Relaxed point defects in Cu2CdSnSe4 (I-42m)

Each is one defect in a periodic cell, named by the atoms that it adds and removes. Nearby atoms may have rearranged, and its site needn't be the most stable one. Unless it was free, the lattice is the bulk crystal's, which may come from another functional.

Cu in place of one Se atom (Cd6Cu13Se23Sn6, charge -2, atomic moments summing to 0.7 μB), relaxed in r2SCAN:
48
Lattice="2.9263 -8.7788 -5.7338 2.9263 8.7788 -5.7338 8.7788 -2.9263 5.7338" pbc="T T T"
Se 7.249 -1.146 -9.522
Cu 5.804 -2.838 -8.504
Cu 6.8 0.984 -8.17
Se 7.318 -4.404 -7.41
Se 10.349 -1.506 -7.352
Se 4.372 4.519 -7.294
Se 4.267 -1.579 -7.139
Cd 8.445 2.281 -6.575
Sn 5.891 0.105 -5.896
Sn 5.891 -5.844 -5.776
Cd 8.748 -2.872 -5.741
Cd 2.951 2.923 -5.715
Sn 11.7 -0.086 -5.477
Sn 5.865 5.862 -5.458
Se 7.495 4.092 -4.395
Se 10.02 1.593 -4.322
Se 7.419 -7.212 -4.176
Se 7.241 -1.386 -4.159
Se 4.511 -4.384 -4.112
Se 10.299 -4.347 -4.115
Se 4.411 1.4 -4.121
Se 13.458 -1.617 -3.791
Cu 8.786 0.048 -2.954
Cu 5.903 2.957 -2.976
Cu 8.692 5.688 -3.027
Cu 2.877 -5.552 -2.916
Cu 2.927 -0.041 -2.856
Cu 11.545 2.855 -2.919
Cu 8.844 -5.771 -2.809
Cu 5.923 -2.887 -2.819
Cu 6.156 -8.619 -2.737
Cu 11.732 -2.959 -2.699
Se 10.122 -7.431 -1.559
Se 7.306 -4.399 -1.581
Se 4.32 -1.552 -1.584
Se 10.19 -1.45 -1.623
Se 1.495 1.511 -1.647
Se 7.346 1.508 -1.602
Se 10.177 4.36 -1.572
Cd 5.871 -0.058 -0.071
Sn 8.756 -2.948 -0.031
Cd 0.04 -0.015 -0.028
Sn 8.749 2.932 0.034
Cd 11.532 -5.968 0.101
Se 7.325 -1.532 1.602
Se 10.217 1.53 1.629
Se 10.117 -4.36 1.669
Cu 8.729 0.018 2.857

Cu in place of one Sn atom (Cd6Cu13Se24Sn5, charge -3), relaxed in r2SCAN:
48
Lattice="2.9263 -8.7788 -5.7338 2.9263 8.7788 -5.7338 8.7788 -2.9263 5.7338" pbc="T T T"
Cd 5.846 -0.001 -11.411
Cu 5.801 -2.889 -8.517
Cu 8.728 0.041 -8.534
Cu 5.91 2.88 -8.536
Se 7.298 -4.427 -7.343
Se 10.26 -1.44 -7.34
Se 4.547 -1.302 -7.264
Se 7.183 1.326 -7.267
Se 4.425 4.403 -7.332
Cd 3.055 -2.807 -5.825
Cd 8.677 2.814 -5.813
Sn 5.841 -5.821 -5.738
Cu 5.848 0.029 -5.746
Cd 8.658 -2.829 -5.632
Cd 3.023 2.814 -5.639
Se 7.278 -7.289 -4.151
Se 7.156 -1.322 -4.217
Se 4.515 1.319 -4.196
Se 4.405 -4.414 -4.125
Se 10.281 -4.378 -4.132
Se 13.123 -1.406 -4.096
Se 10.261 1.42 -4.127
Se 7.279 4.4 -4.129
Se 4.43 7.27 -4.086
Cu 8.78 -5.838 -2.888
Cu 5.934 -2.91 -2.931
Cu 8.724 -0.076 -2.94
Cu 2.956 0.042 -2.928
Cu 5.792 2.874 -2.928
Cu 11.71 2.904 -2.862
Cu 8.762 5.842 -2.861
Cu 11.762 -2.957 -2.795
Se 4.358 -1.528 -1.656
Se 7.359 1.488 -1.671
Se 10.223 -7.32 -1.598
Se 7.333 -4.382 -1.587
Se 10.218 -1.489 -1.609
Se 1.486 1.481 -1.594
Se 10.212 4.344 -1.581
Cd 5.846 0.007 -0.062
Sn 8.774 -8.775 -0.009
Sn 2.927 -2.92 0.001
Sn 8.795 -2.938 -0.022
Sn 8.741 2.9 0.018
Se 10.208 -4.367 1.608
Se 7.339 -1.496 1.59
Se 10.236 1.5 1.6
Cu 8.78 0.013 2.863

Cu in place of one Sn atom (Cd6Cu13Se24Sn5, charge -2, atomic moments summing to 0.9 μB), relaxed in r2SCAN:
48
Lattice="2.9263 -8.7788 -5.7338 2.9263 8.7788 -5.7338 8.7788 -2.9263 5.7338" pbc="T T T"
Cd 5.852 0.001 -11.423
Cu 8.728 0.052 -8.551
Cu 5.797 -2.892 -8.522
Cu 5.918 2.879 -8.547
Se 7.293 -4.426 -7.348
Se 10.253 -1.426 -7.341
Se 4.532 -1.312 -7.258
Se 7.185 1.326 -7.256
Se 4.434 4.391 -7.331
Cd 3.034 -2.822 -5.816
Cd 8.687 2.828 -5.811
Sn 5.844 -5.835 -5.741
Cd 8.66 -2.823 -5.651
Cu 5.85 0.023 -5.734
Sn 5.848 5.851 -5.723
Cd 3.027 2.81 -5.649
Se 7.284 -7.285 -4.15
Se 7.146 -1.314 -4.197
Se 4.526 1.302 -4.178
Se 4.409 -4.421 -4.136
Se 10.274 -4.378 -4.14
Se 13.128 -1.408 -4.103
Se 10.266 1.423 -4.132
Se 7.281 4.405 -4.129
Se 4.426 7.272 -4.091
Cu 8.783 -5.833 -2.887
Cu 5.92 -2.907 -2.93
Cu 8.729 -0.072 -2.936
Cu 2.957 0.035 -2.91
Cu 5.793 2.877 -2.923
Cu 11.714 2.898 -2.855
Cu 8.758 5.85 -2.86
Cu 11.757 -2.961 -2.807
Se 7.365 1.497 -1.652
Se 10.215 -7.324 -1.601
Se 7.332 -4.372 -1.599
Se 4.35 -1.537 -1.636
Se 10.218 -1.495 -1.613
Se 1.486 1.486 -1.608
Se 10.214 4.349 -1.59
Cd 5.849 0.002 -0.054
Sn 8.777 -8.775 -0.007
Sn 8.786 -2.94 -0.016
Sn 8.759 2.913 0.014
Se 10.204 -4.369 1.607
Se 7.343 -1.495 1.593
Se 10.241 1.496 1.596
Cu 8.777 0.021 2.862

Cd in place of one Se atom (Cd7Cu12Se23Sn6, charge -2), loosely relaxed in r2SCAN:
48
Lattice="2.9263 -8.7788 -5.7338 2.9263 8.7788 -5.7338 8.7788 -2.9263 5.7338" pbc="T T T"
Se 7.137 -0.965 -9.435
Cu 5.788 -2.793 -8.467
Cd 7.205 1.349 -7.993
Se 10.308 -1.573 -7.379
Se 4.398 4.359 -7.354
Se 4.21 -1.528 -7.167
Sn 5.882 -5.827 -5.839
Sn 5.812 0.108 -5.791
Cd 8.661 -2.895 -5.701
Sn 11.595 -0.038 -5.721
Cd 2.992 2.896 -5.667
Sn 5.657 5.749 -5.372
Se 7.499 -7.179 -4.296
Se 4.523 -4.36 -4.156
Se 10.315 -4.346 -4.155
Se 10.117 1.444 -4.239
Se 7.468 4.15 -4.24
Se 7.201 -1.425 -4.098
Se 13.107 -1.435 -4.121
Se 4.334 1.356 -3.998
Cu 2.704 -5.489 -3.284
Cu 6.387 -8.858 -3.152
Cu 8.78 5.689 -2.975
Cu 8.757 -0.026 -2.882
Cu 11.623 2.752 -2.891
Cu 5.891 2.891 -2.939
Cu 8.873 -5.794 -2.84
Cu 11.729 -2.921 -2.756
Cu 2.903 -0.134 -2.769
Cu 5.88 -2.908 -2.738
Se 4.396 4.394 -1.721
Se 10.155 -7.425 -1.601
Se 7.435 -4.343 -1.606
Se 10.219 -1.451 -1.566
Se 1.474 1.479 -1.631
Se 7.354 1.467 -1.592
Se 10.248 4.278 -1.572
Se 4.227 -1.684 -1.497
Cd 5.709 -6.052 -0.454
Cd 5.845 -0.168 -0.145
Sn 8.811 -2.927 0.017
Sn 8.765 2.902 0.029
Cd 11.684 5.849 -0.019
Cd 11.519 -5.936 0.093
Se 7.344 -1.531 1.611
Se 10.243 1.543 1.643
Se 10.109 -4.393 1.706
Cu 8.762 0.002 2.847

Cd in place of one Se atom (Cd7Cu12Se23Sn6, charge -4), relaxed in r2SCAN:
48
Lattice="2.9263 -8.7788 -5.7338 2.9263 8.7788 -5.7338 8.7788 -2.9263 5.7338" pbc="T T T"
Se 7.046 -0.761 -9.427
Cu 5.736 -2.65 -8.569
Cd 7.435 1.507 -8.016
Se 10.348 -1.668 -7.304
Se 4.374 4.306 -7.257
Se 4.17 -1.472 -7.183
Sn 6.113 -5.72 -5.932
Sn 11.609 -0.007 -5.774
Sn 5.846 0.14 -5.84
Cd 8.573 -2.944 -5.73
Cd 2.875 -3.043 -5.576
Cd 2.922 2.897 -5.608
Sn 5.616 5.789 -5.27
Se 7.53 4.177 -4.257
Se 10.233 -4.372 -4.18
Se 12.993 -1.468 -4.15
Se 10.146 1.393 -4.184
Se 7.521 -7.35 -4.1
Se 4.426 -4.462 -4.051
Se 7.101 -1.502 -4.112
Se 4.31 1.322 -4.029
Cu 2.587 -5.599 -3.215
Cu 6.375 -9.111 -3.142
Cu 5.885 2.862 -3.02
Cu 8.673 -0.102 -2.932
Cu 8.852 5.676 -2.934
Cu 8.89 -5.85 -2.838
Cu 11.597 -2.937 -2.788
Cu 11.662 2.731 -2.826
Cu 5.746 -2.973 -2.681
Cu 2.891 -0.168 -2.734
Se 4.601 4.71 -2.108
Se 7.286 1.43 -1.655
Se 1.479 1.493 -1.682
Se 10.245 -7.397 -1.57
Se 7.469 -4.323 -1.64
Se 10.177 -1.438 -1.554
Se 10.296 4.282 -1.565
Se 4.221 -1.646 -1.418
Cd 5.835 -6.009 -0.353
Cd 11.692 -11.57 -0.088
Cd 5.822 -0.126 -0.067
Sn 8.818 -2.964 0.037
Sn 8.714 2.898 -0.032
Se 7.356 -1.531 1.602
Se 10.217 1.607 1.65
Se 10.135 -4.45 1.691
Cu 8.811 0.015 2.804

Cd in place of one Se atom (Cd7Cu12Se23Sn6, charge -1, atomic moments summing to 0.7 μB), relaxed in r2SCAN:
48
Lattice="2.9263 -8.7788 -5.7338 2.9263 8.7788 -5.7338 8.7788 -2.9263 5.7338" pbc="T T T"
Se 7.264 -1.286 -9.647
Cu 5.79 -2.868 -8.51
Cd 7.378 1.443 -7.912
Se 7.262 -4.42 -7.378
Se 10.284 -1.563 -7.324
Se 4.368 4.401 -7.322
Se 4.233 -1.552 -7.245
Sn 5.84 0.045 -5.867
Sn 5.837 -5.869 -5.791
Cd 8.658 -2.928 -5.672
Cd 14.611 -2.909 -5.718
Sn 11.63 -0.025 -5.704
Cd 2.946 2.883 -5.664
Sn 5.789 5.861 -5.609
Se 7.43 -7.221 -4.228
Se 10.153 1.435 -4.166
Se 7.322 4.294 -4.154
Se 4.485 -4.379 -4.135
Se 10.274 -4.39 -4.145
Se 13.122 -1.462 -4.065
Se 7.196 -1.433 -4.105
Se 4.378 1.358 -4.085
Cu 6.299 -8.958 -3.161
Cu 2.706 -5.549 -3.189
Cu 8.748 -0.047 -2.891
Cu 11.615 2.83 -2.868
Cu 5.801 2.907 -2.893
Cu 8.784 5.743 -2.917
Cu 8.848 -5.818 -2.822
Cu 5.896 -2.937 -2.763
Cu 11.683 -2.95 -2.791
Cu 2.896 -0.063 -2.838
Se 10.168 -7.427 -1.61
Se 7.408 -4.364 -1.581
Se 4.322 -1.554 -1.599
Se 10.217 -1.461 -1.596
Se 1.461 1.468 -1.632
Se 7.35 1.5 -1.641
Se 10.222 4.324 -1.569
Cd 5.742 -5.962 -0.226
Cd 5.898 -0.071 -0.099
Sn 8.808 -2.923 0.002
Sn 8.747 2.912 0.007
Cd 11.561 -5.924 0.06
Se 7.336 -1.521 1.604
Se 10.212 1.524 1.615
Se 10.129 -4.392 1.672
Cu 8.78 -0.006 2.83

Cd in place of one Sn atom (Cd7Cu12Se24Sn5, charge -2), loosely relaxed in r2SCAN:
48
Lattice="2.9263 -8.7788 -5.7338 2.9263 8.7788 -5.7338 8.7788 -2.9263 5.7338" pbc="T T T"
Cd 5.837 0.004 -11.406
Cu 5.815 -2.939 -8.612
Se 4.41 -1.443 -7.402
Se 10.267 -1.435 -7.354
Se 7.303 1.454 -7.394
Se 7.274 -4.403 -7.343
Se 4.424 4.415 -7.338
Cd 2.982 -2.861 -5.801
Cd 8.728 2.861 -5.769
Sn 5.843 -5.823 -5.739
Cd 8.701 -2.865 -5.688
Cd 5.847 0.005 -5.733
Sn 11.687 -0.001 -5.739
Cd 2.995 2.855 -5.682
Se 7.3 -7.285 -4.176
Se 10.252 -4.418 -4.162
Se 4.42 -4.389 -4.141
Se 7.295 -1.447 -4.07
Se 13.108 -1.406 -4.099
Se 4.406 1.447 -4.059
Se 10.273 1.423 -4.111
Se 7.29 4.42 -4.122
Se 4.433 7.27 -4.103
Cu 5.85 -8.759 -2.868
Cu 8.774 -5.857 -2.881
Cu 2.948 -5.839 -2.868
Cu 11.701 -2.954 -2.871
Cu 5.89 -2.947 -2.851
Cu 2.908 0.021 -2.86
Cu 8.786 -0.036 -2.863
Cu 5.835 2.942 -2.868
Cu 11.709 2.917 -2.856
Cu 8.779 5.846 -2.858
Se 7.368 1.505 -1.653
Se 10.2 -7.35 -1.604
Se 7.363 -4.388 -1.573
Se 4.348 -1.517 -1.632
Se 10.241 -1.509 -1.594
Se 1.461 1.493 -1.574
Se 10.216 4.35 -1.583
Cd 5.867 0.002 -0.059
Sn 2.928 -2.927 0.003
Sn 8.806 -2.936 -0.006
Sn 8.757 2.911 0.007
Se 10.212 -4.365 1.622
Se 7.347 -1.502 1.59
Se 10.2 1.47 1.573
Cu 8.769 0.001 2.867

Cd in place of one Sn atom (Cd7Cu12Se24Sn5, charge -1, atomic moments summing to 0.9 μB), loosely relaxed in r2SCAN:
48
Lattice="2.9263 -8.7788 -5.7338 2.9263 8.7788 -5.7338 8.7788 -2.9263 5.7338" pbc="T T T"
Cd 5.84 0.004 -11.408
Cu 5.807 -2.937 -8.618
Se 4.402 -1.447 -7.399
Se 10.258 -1.43 -7.354
Se 7.305 1.457 -7.395
Se 7.269 -4.397 -7.346
Se 4.427 4.405 -7.335
Cd 2.97 -2.868 -5.793
Cd 8.729 2.864 -5.761
Sn 5.842 -5.833 -5.745
Cd 8.706 -2.864 -5.69
Cd 5.851 0.008 -5.741
Sn 11.687 0 -5.741
Cd 2.996 2.857 -5.675
Sn 5.855 5.846 -5.728
Se 7.305 -7.28 -4.18
Se 10.252 -4.42 -4.161
Se 4.43 -4.387 -4.148
Se 7.292 -1.444 -4.068
Se 13.112 -1.402 -4.1
Se 4.409 1.439 -4.054
Se 10.273 1.419 -4.11
Se 7.287 4.419 -4.118
Se 4.434 7.27 -4.104
Cu 5.856 -8.748 -2.879
Cu 8.773 -5.85 -2.88
Cu 2.959 -5.829 -2.878
Cu 11.701 -2.956 -2.878
Cu 5.898 -2.941 -2.853
Cu 2.912 0.021 -2.856
Cu 8.785 -0.044 -2.862
Cu 5.829 2.937 -2.864
Cu 11.712 2.91 -2.852
Cu 8.775 5.851 -2.856
Se 10.194 -7.349 -1.606
Se 7.359 -4.389 -1.573
Se 4.346 -1.523 -1.628
Se 10.246 -1.514 -1.591
Se 1.458 1.491 -1.583
Se 7.371 1.507 -1.643
Se 10.221 4.355 -1.589
Cd 5.868 -0.004 -0.056
Sn 8.798 -2.94 -0.001
Sn 8.769 2.921 0.001
Se 10.209 -4.368 1.623
Se 7.346 -1.502 1.592
Se 10.195 1.469 1.574
Cu 8.764 0.006 2.871

Sn in place of one Se atom (Cd6Cu12Se23Sn7, charge -2), loosely relaxed in r2SCAN:
48
Lattice="2.9263 -8.7788 -5.7338 2.9263 8.7788 -5.7338 8.7788 -2.9263 5.7338" pbc="T T T"
Cd 5.867 0.012 -11.339
Se 7.418 -1.404 -9.733
Cu 5.846 -2.854 -8.549
Sn 7.319 1.468 -7.698
Se 7.272 -4.438 -7.361
Se 10.302 -1.572 -7.437
Se 4.269 4.444 -7.409
Se 4.354 -1.471 -7.251
Sn 5.926 0.08 -5.787
Cd 8.69 2.834 -5.781
Sn 5.837 -5.84 -5.738
Cd 8.734 -2.89 -5.744
Sn 11.633 -0.117 -5.722
Cd 2.977 2.887 -5.696
Sn 5.721 5.782 -5.685
Se 7.417 -7.228 -4.213
Se 4.454 -4.317 -4.166
Se 10.313 -4.361 -4.133
Se 7.242 -1.467 -4.096
Se 4.38 1.362 -4.062
Se 10.242 1.416 -4.132
Se 7.276 4.373 -4.118
Se 13.214 -1.351 -4.032
Cu 6.114 -8.8 -2.949
Cu 8.835 -5.801 -2.854
Cu 2.863 -5.613 -2.923
Cu 8.777 -0.048 -2.902
Cu 5.84 2.887 -2.879
Cu 11.579 2.986 -2.906
Cu 5.881 -2.94 -2.773
Cu 11.786 -2.91 -2.845
Cu 2.882 -0.055 -2.807
Se 10.149 -7.403 -1.607
Se 7.377 -4.381 -1.559
Se 4.312 -1.57 -1.565
Se 10.249 -1.489 -1.615
Se 1.459 1.481 -1.58
Se 7.388 1.489 -1.635
Se 10.22 4.396 -1.52
Cd 5.876 -0.054 -0.08
Cd 11.604 -5.877 -0.026
Sn 8.811 -2.92 -0.027
Sn 8.773 2.918 0.021
Se 10.168 -4.363 1.632
Se 7.376 -1.496 1.586
Se 10.24 1.519 1.628
Cu 5.918 -3.001 2.765
Cu 8.786 0.016 2.87

Sn in place of one Se atom (Cd6Cu12Se23Sn7, charge -1, atomic moments summing to 0.6 μB), relaxed in r2SCAN:
48
Lattice="2.9263 -8.7788 -5.7338 2.9263 8.7788 -5.7338 8.7788 -2.9263 5.7338" pbc="T T T"
Cd 5.845 0.008 -11.399
Cu 5.832 -2.876 -8.539
Sn 7.344 1.485 -7.711
Se 7.277 -4.435 -7.362
Se 10.269 -1.514 -7.376
Se 4.368 -1.464 -7.252
Se 4.352 4.411 -7.343
Sn 5.838 -5.843 -5.755
Sn 5.92 0.078 -5.768
Cd 8.701 2.834 -5.776
Cd 8.713 -2.913 -5.71
Sn 11.622 -0.031 -5.732
Cd 2.952 2.875 -5.66
Sn 5.807 5.789 -5.689
Se 7.414 -7.213 -4.208
Se 4.474 -4.315 -4.167
Se 10.307 -4.366 -4.126
Se 7.246 -1.452 -4.086
Se 13.132 -1.379 -4.112
Se 4.393 1.361 -4.056
Se 10.245 1.423 -4.101
Se 7.284 4.383 -4.101
Se 4.45 7.309 -4.076
Cu 6.117 -8.853 -3.071
Cu 2.827 -5.614 -3.061
Cu 8.781 -0.046 -2.878
Cu 5.841 2.89 -2.867
Cu 11.647 2.924 -2.866
Cu 8.836 -5.789 -2.834
Cu 5.898 -2.936 -2.77
Cu 11.767 -2.918 -2.825
Cu 2.885 -0.048 -2.813
Se 10.164 -7.392 -1.606
Se 4.322 -1.558 -1.575
Se 10.246 -1.49 -1.593
Se 1.461 1.488 -1.595
Se 7.381 1.488 -1.627
Se 10.213 4.359 -1.567
Se 7.385 -4.37 -1.542
Cd 5.888 -0.051 -0.068
Cd 11.613 -5.854 -0.018
Sn 8.808 -2.919 0.001
Sn 8.761 2.923 0.02
Se 10.173 -4.368 1.645
Se 7.36 -1.498 1.607
Se 10.224 1.525 1.624
Cu 5.874 -2.97 2.829
Cu 8.783 0.017 2.861

Sn in place of one Cu atom (Cd6Cu11Se24Sn7, charge +3), relaxed in r2SCAN:
48
Lattice="2.9263 -8.7788 -5.7338 2.9263 8.7788 -5.7338 8.7788 -2.9263 5.7338" pbc="T T T"
Cu 5.858 -2.962 -8.591
Se 7.292 -4.422 -7.352
Se 10.253 -1.451 -7.358
Se 4.457 -1.444 -7.377
Se 7.383 1.348 -7.255
Se 4.308 4.514 -7.229
Sn 5.929 -5.944 -5.817
Cd 8.785 -2.95 -5.725
Sn 5.762 -0.072 -5.643
Se 4.53 -4.29 -4.23
Se 13.022 -1.56 -4.228
Se 7.304 -7.274 -4.116
Se 10.289 -4.418 -4.123
Se 7.309 -1.433 -4.114
Se 4.436 1.444 -4.071
Se 10.266 1.392 -4.087
Se 7.279 4.41 -4.072
Se 4.407 7.26 -4.105
Cu 5.9 -8.82 -2.947
Sn 2.912 -5.839 -2.895
Cu 8.793 -5.843 -2.879
Cu 2.906 0.014 -2.873
Cu 11.665 -2.981 -2.786
Cu 5.907 -2.861 -2.801
Cu 8.761 -0.013 -2.832
Cu 5.865 2.927 -2.816
Se 10.218 -7.371 -1.672
Se 1.474 1.508 -1.652
Se 7.363 -4.367 -1.624
Se 4.35 -1.468 -1.624
Se 10.191 -1.514 -1.602
Se 7.361 1.498 -1.614
Se 10.188 4.345 -1.625
Sn 8.692 -8.698 -0.092
Cd 11.593 -5.766 -0.105
Cd 0.09 -0.095 -0.1
Sn 8.748 -2.921 0.009
Cd 5.891 0.003 -0.002
Sn 8.776 2.92 0
Cd 5.943 -5.757 0.097
Sn 3.033 -2.854 0.079
Cd 11.6 -0.107 0.108
Se 10.204 -4.342 1.604
Se 7.343 -1.502 1.618
Se 10.205 1.522 1.62
Cu 8.73 -5.809 2.807
Cu 8.786 0.002 2.81
Cu 5.848 -2.921 2.857

Sn in place of one Cu atom (Cd6Cu11Se24Sn7, charge +2, atomic moments summing to 0.8 μB), relaxed in r2SCAN:
48
Lattice="2.9263 -8.7788 -5.7338 2.9263 8.7788 -5.7338 8.7788 -2.9263 5.7338" pbc="T T T"
Cu 5.859 -2.95 -8.594
Se 7.32 -4.42 -7.389
Se 10.249 -1.461 -7.378
Se 4.46 -1.417 -7.388
Se 7.475 1.256 -7.151
Se 4.251 4.579 -7.178
Sn 5.927 -5.892 -5.835
Cd 8.778 -2.942 -5.728
Sn 5.809 -0.098 -5.633
Se 4.599 -4.205 -4.32
Se 12.953 -1.601 -4.285
Se 7.275 -7.268 -4.14
Se 10.251 -4.449 -4.124
Se 7.321 -1.457 -4.07
Se 4.454 1.432 -4.087
Se 10.299 1.393 -4.068
Se 7.266 4.433 -4.085
Se 4.381 7.301 -4.112
Cu 5.903 -8.825 -2.955
Cu 8.767 -5.873 -2.873
Sn 2.951 -5.85 -2.879
Cu 2.924 0.013 -2.876
Cu 11.631 -2.995 -2.804
Cu 5.912 -2.897 -2.758
Cu 8.78 -0.013 -2.835
Cu 5.885 2.908 -2.837
Se 10.199 -7.384 -1.656
Se 1.488 1.512 -1.656
Se 7.361 -4.397 -1.589
Se 4.348 -1.482 -1.619
Se 10.202 -1.51 -1.588
Se 7.372 1.492 -1.61
Se 10.173 4.35 -1.643
Sn 8.681 -8.731 -0.086
Cd 11.604 -5.765 -0.128
Sn 8.751 -2.919 0.01
Cd 5.873 0.013 -0.01
Sn 8.776 2.928 0
Cd 5.929 -5.788 0.133
Sn 2.983 -2.843 0.078
Cd 11.624 -0.078 0.111
Se 10.216 -4.334 1.597
Se 7.337 -1.493 1.609
Se 10.191 1.525 1.633
Cu 8.746 -5.787 2.805
Cu 8.778 -0.002 2.826
Cu 5.85 -2.914 2.854
Cd 8.826 -2.983 5.625

Sn in place of one Cd atom (Cd5Cu12Se24Sn7, charge +2), relaxed in r2SCAN:
48
Lattice="2.9263 -8.7788 -5.7338 2.9263 8.7788 -5.7338 8.7788 -2.9263 5.7338" pbc="T T T"
Cu 5.847 -2.915 -8.579
Cu 8.755 0.001 -8.593
Cu 5.848 2.892 -8.584
Se 7.276 -4.434 -7.364
Se 10.265 -1.442 -7.369
Se 4.412 4.416 -7.365
Se 4.425 -1.419 -7.34
Se 7.276 1.418 -7.312
Sn 5.879 -5.807 -5.68
Cd 8.759 -2.918 -5.733
Sn 5.838 -0.009 -5.705
Se 7.283 -7.293 -4.13
Se 4.396 -4.426 -4.109
Se 10.257 -4.408 -4.104
Se 7.274 -1.434 -4.112
Se 13.133 -1.449 -4.144
Se 4.42 1.446 -4.103
Se 10.278 1.416 -4.095
Se 7.274 4.432 -4.1
Se 4.398 7.298 -4.144
Cu 8.77 -5.865 -2.861
Cu 5.855 -2.942 -2.87
Cu 11.702 -2.928 -2.853
Cu 2.924 -0.005 -2.884
Cu 8.761 -0.011 -2.865
Cu 5.865 2.919 -2.861
Se 10.226 -7.356 -1.636
Se 7.344 -4.368 -1.62
Se 4.371 -1.492 -1.639
Se 10.215 -1.492 -1.622
Se 1.49 1.462 -1.61
Se 7.377 1.515 -1.63
Se 10.216 4.368 -1.595
Sn 8.731 -8.721 -0.064
Sn 2.98 -2.961 -0.064
Sn 11.698 -11.696 -0.005
Cd 5.864 -5.849 0.009
Cd 11.704 -5.845 -0.007
Sn 8.783 -2.939 -0.031
Cd 5.864 0.011 -0.022
Cd 11.703 -0.011 0
Sn 8.729 2.884 0.079
Se 10.202 -4.351 1.595
Se 7.365 -1.498 1.57
Se 10.224 1.484 1.642
Cu 5.873 -2.911 2.836
Cu 8.775 -5.831 2.865
Cu 8.784 -0.036 2.865

Cd in place of one Cu atom (Cd13Cu23Se48Sn12, charge +1), relaxed in r2SCAN:
96
Lattice="-8.7788 -8.7788 -5.7338 8.7788 -8.7788 -5.7338 5.8526 -5.8526 11.4676" pbc="T T T"
Cd 0 -14.627 -8.601
Se 4.439 -13.136 -7.336
Se 1.565 -16.252 -7.213
Se -1.571 -13.002 -7.22
Cd 2.996 -14.587 -5.659
Sn 0.035 -11.655 -5.684
Sn 5.864 -11.7 -5.729
Cd -2.917 -8.781 -5.734
Cd 2.93 -8.769 -5.724
Se 7.158 -7.424 -4.243
Se 4.444 -16.15 -4.094
Se 1.418 -13.14 -4.098
Se 7.28 -13.131 -4.118
Se -1.431 -10.265 -4.098
Se 4.403 -10.299 -4.125
Se -4.416 -7.28 -4.11
Se 1.427 -7.286 -4.116
Cu 2.921 -17.559 -2.858
Cu 5.855 -14.626 -2.864
Cu -2.915 -11.714 -2.864
Cu 2.914 -11.708 -2.855
Cu 8.776 -11.709 -2.867
Cu -5.801 -8.838 -2.904
Cu -0.004 -8.772 -2.855
Cu -2.916 -5.852 -2.868
Cu 2.916 -5.857 -2.861
Cu -0.007 -14.633 -2.848
Cu 5.793 -8.838 -2.808
Se 4.357 -19.07 -1.628
Se 1.5 -16.062 -1.607
Se 7.378 -16.041 -1.635
Se -1.498 -13.208 -1.603
Se 4.351 -13.207 -1.613
Se -4.327 -10.225 -1.602
Se 1.495 -10.203 -1.608
Se 7.356 -10.217 -1.61
Se 4.344 -7.35 -1.598
Se -1.497 -7.343 -1.605
Se 1.502 -4.354 -1.611
Cd 5.815 -17.492 -0.074
Sn 2.918 -14.622 -0.005
Sn 8.779 -14.623 0.005
Cd 0.001 -11.707 0.002
Cd 5.843 -11.718 0.004
Sn -2.914 -8.777 0.002
Sn 2.92 -8.79 0.009
Cd 0.004 -5.848 0.004
Sn 2.93 -2.933 -0.003
Sn 8.749 -8.832 0.056
Cd 5.792 -5.894 0.075
Se 7.478 -18.919 1.481
Se 4.356 -16.051 1.6
Se 10.232 -16.043 1.6
Se -4.347 -13.204 1.61
Se 1.5 -13.206 1.614
Se 7.344 -13.208 1.616
Se -1.489 -10.205 1.612
Se 4.364 -10.206 1.61
Se 10.213 -10.228 1.635
Se 7.353 -7.355 1.639
Se 1.502 -7.35 1.612
Se 4.334 -4.341 1.643
Se 1.496 -1.508 1.606
Cu 2.864 -17.493 2.811
Cu -2.92 -11.704 2.849
Cu 8.845 -17.501 2.914
Cu -0.01 -14.624 2.86
Cu 5.848 -14.631 2.868
Cu 11.719 -14.631 2.861
Cu 2.944 -11.714 2.853
Cu 8.761 -11.706 2.875
Cu 0.011 -8.782 2.86
Cu 5.841 -8.777 2.879
Cu 2.908 -5.848 2.878
Se 1.406 -16.104 4.129
Se 7.282 -16.125 4.117
Se -1.429 -13.12 4.107
Se 4.427 -13.138 4.125
Se 10.268 -13.145 4.102
Se 1.455 -10.277 4.097
Se 7.272 -10.278 4.129
Se 4.42 -7.271 4.12
Se 1.423 -4.417 4.131
Sn 0.062 -11.736 5.683
Sn 5.855 -11.713 5.736
Sn 11.653 -11.68 5.689
Cd 2.941 -8.783 5.731
Cd 8.767 -8.774 5.731
Sn 5.851 -5.858 5.734
Cd 2.932 -2.932 5.734
Se 4.43 -10.284 7.341
Se 10.263 -10.285 7.349
Se 7.281 -7.279 7.345
Cu 5.867 -8.79 8.587
Se 4.35 -7.376 9.826
Cd 5.896 -5.914 11.397
